Relaxed surfaces of ScHf2N3 (C2/m)

Miller indices refer to the conventional cell with roughly a = 5.5 Å, b = 9.6 Å, c = 5.5 Å, beta = 109.5°. A slab's termination, or an adsorbate's site, needn't be the most stable one. Unless it was free, the lattice is the bulk crystal's, which may come from another functional.

A (10-1) slab (20 Hf, 30 N and 10 Sc atoms), relaxed in r2SCAN+rVV10:
60
Lattice="6.367 0 0 0 9.5503 0 0 0 24.0167" pbc="T T F"
N 1.636 0 7.489
N 4.726 0 7.51
N 1.611 3.202 7.479
N 4.762 3.196 7.458
N 1.611 6.349 7.479
N 4.762 6.354 7.458
Hf 3.184 1.605 7.602
Sc 6.365 1.598 7.56
Hf 3.182 4.775 7.633
Hf 6.366 4.775 7.625
Hf 3.184 7.945 7.602
Sc 6.365 7.952 7.56
N 0.003 1.587 9.742
N 3.178 1.582 9.721
N 3.191 4.775 9.744
N 0.003 7.963 9.742
N 3.178 7.968 9.721
Hf 1.566 0 9.776
Hf 4.794 0 9.789
Sc 1.574 3.178 9.787
Hf 4.792 3.156 9.768
N 6.366 4.775 9.751
Sc 1.574 6.373 9.787
Hf 4.792 6.394 9.768
N 1.581 0 12.014
N 4.779 0 12.003
Sc 3.18 1.598 12.008
Hf 6.363 1.611 12.008
N 1.596 3.188 12.004
N 4.764 3.188 12.013
Hf 3.18 4.775 12.008
Hf 6.363 4.775 12.008
N 1.596 6.363 12.004
N 4.764 6.363 12.013
Hf 6.363 7.939 12.008
Sc 3.18 7.952 12.008
Hf 1.565 0 14.227
Hf 4.793 0 14.241
Hf 1.568 3.156 14.249
Sc 4.785 3.178 14.229
Hf 1.568 6.394 14.249
Sc 4.785 6.373 14.229
N 3.182 1.582 14.296
N 6.357 1.587 14.275
N 3.169 4.775 14.272
N 6.36 4.775 14.266
N 3.182 7.968 14.296
N 6.357 7.963 14.275
Hf 3.175 1.605 16.414
Hf 3.177 4.775 16.384
Hf 6.361 4.775 16.391
Hf 3.175 7.945 16.414
N 1.633 0 16.506
N 4.723 0 16.527
Sc 6.361 1.598 16.456
N 4.749 3.202 16.538
N 4.749 6.349 16.538
Sc 6.361 7.952 16.456
N 1.598 3.196 16.558
N 1.598 6.354 16.558

A (131) slab (20 Hf, 30 N and 10 Sc atoms), relaxed in r2SCAN+rVV10:
60
Lattice="7.1199 0 0 2.8537 8.5432 0 0 0 24.0327" pbc="T T F"
N 6.02 0.364 7.482
N 1.781 1.802 7.463
N 4.621 3.182 7.478
N 7.508 4.624 7.49
N 3.175 6.034 7.501
N 6.088 7.49 7.496
Hf 3.903 1.07 7.634
Hf 6.765 2.485 7.629
Hf 2.506 3.913 7.61
Sc 5.341 5.346 7.569
Hf 8.192 6.772 7.614
Sc 3.925 8.188 7.568
N 6.758 2.492 9.747
N 2.486 3.923 9.726
N 8.198 6.763 9.736
Sc 6.061 0.354 9.787
N 3.922 1.065 9.751
Hf 1.774 1.761 9.769
Sc 4.634 3.213 9.789
Hf 7.452 4.638 9.787
N 5.341 5.342 9.753
Hf 3.234 6.067 9.783
Hf 6.047 7.469 9.775
N 3.923 8.186 9.768
N 6.051 0.361 12.013
Hf 3.917 1.07 12.016
N 1.784 1.779 12.02
Hf 6.784 2.491 11.985
N 4.639 3.206 12.02
Sc 2.497 3.92 12.025
N 7.482 4.628 12.017
Hf 5.344 5.341 12.016
N 3.207 6.055 12.015
Sc 8.191 6.763 12.008
N 6.049 7.477 12.013
Hf 3.904 8.192 12.048
Sc 1.773 1.786 14.246
Hf 7.455 4.616 14.25
Hf 3.236 6.045 14.246
Sc 6.054 7.47 14.243
Hf 6.06 0.379 14.264
N 3.913 1.074 14.281
N 6.766 2.497 14.265
Hf 4.642 3.213 14.257
N 2.49 3.92 14.297
N 5.348 5.341 14.279
N 8.202 6.76 14.307
N 3.93 8.191 14.286
Hf 3.932 1.07 16.399
Hf 2.497 3.911 16.419
Hf 8.182 6.769 16.423
Hf 3.923 8.197 16.404
Sc 6.764 2.495 16.465
N 4.6 3.192 16.537
N 7.513 4.649 16.532
Sc 5.347 5.337 16.464
N 3.18 6.059 16.543
N 6.053 0.338 16.569
N 1.815 1.776 16.55
N 6.067 7.5 16.554
